Relaxed structures: amorphous Si54B46 oxynitride with 25% N

A learned potential made each cell by melting and quenching, and DFT then relaxed it at 0 K.

A cell of the glass, with its volume free (B19N15O46Si20), relaxed in r2SCAN+rVV10:
100
Lattice="11.1693 0 0 0 11.1693 0 0 0 11.1693" pbc="T T T"
O 5.555 1.603 0.053
Si 6.533 2.904 0.211
O 4.099 4.573 0.315
O 8.001 2.16 0.447
N 0.788 0.538 0.538
N 10.986 3.196 0.53
O 0.797 7.494 0.547
O 6.103 9.172 0.512
N 10.011 5.989 0.578
O 8.675 8.578 1.06
O 2.914 6.667 1.269
Si 0.231 1.806 1.4
Si 10.388 4.537 1.434
O 6.42 3.892 1.468
Si 9.07 7.041 1.528
B 1.704 7.229 1.546
Si 7.33 9.389 1.509
O 7.596 6.35 1.598
O 7.708 10.967 1.647
Si 3.799 5.397 1.682
Si 8.256 1.296 1.807
O 9.92 0.997 2.262
O 9.152 4.007 2.349
Si 6.597 5.306 2.269
O 5.166 6.009 2.338
O 0.278 5.044 2.574
O 1.011 2.247 2.747
O 3.286 4.39 2.87
O 1.356 7.416 2.872
O 6.785 8.877 2.943
B 8.055 3.673 3.074
N 9.841 7.255 3.08
N 7.742 2.231 3.151
Si 0.151 6.437 3.408
O 10.307 9.68 3.492
O 7.259 4.674 3.627
B 9.57 8.518 3.722
Si 10.051 0.074 3.811
B 3.352 4.684 4.218
B 7.232 9.061 4.207
B 8.295 1.831 4.39
Si 1.059 2.086 4.357
N 8.595 0.406 4.616
O 0.085 0.791 4.589
O 2.942 5.923 4.637
O 8.494 8.655 4.574
O 2.53 1.741 4.901
N 0.49 6.103 5.038
O 8.835 2.843 5.137
O 6.523 9.803 5.111
O 0.661 3.425 5.192
N 3.892 3.76 5.233
B 1.91 6.518 5.299
B 3.134 2.64 5.75
Si 7.455 10.969 5.753
O 6.533 1.084 6.093
Si 0.198 4.745 6.078
B 4.731 4.233 6.326
O 2.125 7.391 6.319
B 8.985 3.249 6.441
O 5.741 3.469 6.806
N 9.92 4.241 6.82
O 4.442 5.416 6.962
O 2.925 2.516 7.111
O 8.152 10.446 7.111
Si 6.611 2.213 7.271
O 8.146 2.715 7.405
O 1.132 5.274 7.376
O 7.782 7.831 7.438
Si 1.737 6.776 7.803
B 8.209 6.683 7.907
B 3.921 5.427 8.22
Si 8.255 9.242 8.151
B 9.593 4.596 8.255
N 8.691 5.652 8.468
O 6.131 1.519 8.639
N 3.244 6.642 8.645
O 9.778 9.1 8.595
Si 2.904 2.849 8.711
N 0.882 7.966 8.666
N 3.88 4.223 9.039
B 11.048 8.957 8.968
O 10.129 3.827 9.23
O 1.41 2.902 9.32
B 3.773 7.713 9.394
O 7.318 9.44 9.426
O 3.596 1.577 9.452
O 5.13 7.919 9.566
B 1.658 8.757 9.623
Si 5.065 1.028 9.767
O 5.01 10.595 9.765
N 0.663 9.802 9.894
O 2.951 8.686 9.958
Si 0.335 3.864 10.108
Si 5.852 9.269 10.099
O 6.001 3.88 10.174
B 4.651 4.264 10.275
N 0.906 5.387 10.408
B 0.681 10.8 10.812
B 0.213 6.289 11.16

A cell of the glass, with its volume free (B19N15O46Si20), relaxed in r2SCAN+rVV10:
100
Lattice="10.9727 0 0 0 10.9727 0 0 0 10.9727" pbc="T T T"
B 7.04 2.717 0.022
B 4.971 1.342 0.112
O 1.493 7.457 0.064
O 6.758 4.058 0.175
Si 5.487 5.082 0.283
O 9.989 0.117 0.426
O 8.197 2.177 0.503
Si 0.091 4.112 0.665
O 10.77 2.554 0.958
Si 9.544 1.512 1.117
B 1.662 8.058 1.302
O 1.959 9.393 1.358
O 5.191 1.293 1.477
O 3.039 5.344 1.947
O 5.376 5.389 1.877
B 5.403 0.03 1.981
O 4.415 10.066 1.975
O 0.372 4.904 2.062
O 1.473 7.322 2.436
Si 2.865 10.209 2.413
O 6.655 10.687 2.403
O 2.476 0.816 2.573
B 4.236 5.486 2.607
O 9.383 1.148 2.672
Si 1.625 5.712 2.672
B 7.01 9.834 3.426
O 8.365 9.763 3.666
Si 9.196 0.162 3.93
Si 2.738 1.736 3.891
O 2.721 9.5 3.856
O 4.232 2.402 3.968
O 1.604 2.869 3.982
O 4.272 5.732 3.964
O 6.069 9.234 4.211
N 1.855 5.287 4.318
O 10.632 10.702 4.542
B 1.316 3.992 4.742
B 3.209 5.532 4.821
O 8.327 1.01 4.982
O 2.681 0.756 5.192
Si 5.261 2.07 5.199
O 5.456 0.48 5.269
B 8.1 2.275 5.423
N 6.796 2.856 5.383
Si 2.713 10.106 5.358
Si 5.643 9.878 5.668
B 0.28 10.837 5.757
O 0.569 3.852 5.861
O 9.112 2.987 6.039
O 10.737 7.796 6.122
O 3.472 5.473 6.156
N 4.042 9.436 6.203
N 1.229 9.74 6.156
B 9.792 6.958 6.384
B 1 8.338 6.458
N 0.166 1.042 6.559
Si 10.615 2.707 6.551
O 4.698 2.849 6.564
N 8.788 6.195 6.588
N 6.847 9.511 6.757
Si 6.225 3.375 6.933
N 2.043 7.607 7.115
O 6.442 4.91 7.354
B 7.037 8.452 7.448
Si 3.038 6.221 7.518
Si 3.388 8.615 7.57
Si 7.701 5.861 7.791
O 6.796 2.384 8.092
O 10.828 2.776 8.197
N 4.258 7.257 8.182
Si 0.228 1.171 8.296
N 7.02 7.387 8.319
O 5.438 0.409 8.446
O 2.532 5.158 8.602
O 9.926 0.288 8.828
N 3.051 9.7 8.821
B 6.086 1.539 8.907
O 8.404 5.061 9.028
N 1.593 0.679 9.213
O 2.905 2.675 9.344
Si 5.553 7.534 9.264
B 1.77 10.199 9.289
Si 4.483 10.422 9.409
B 2.771 1.375 9.69
O 10.568 7.254 9.678
N 0.667 9.416 9.744
O 5.405 9.101 9.792
Si 2.747 4.178 9.864
B 0.668 8.014 10.089
Si 10.12 10.223 10.052
B 8.906 5.456 10.227
B 9.332 7.691 10.174
O 9.024 9.023 10.187
N 6.041 1.866 10.311
N 3.825 0.66 10.46
O 5.706 6.476 10.466
O 4.138 4.455 10.636
O 8.543 6.729 10.692
O 1.434 4.271 10.775
O 9.759 4.686 10.922
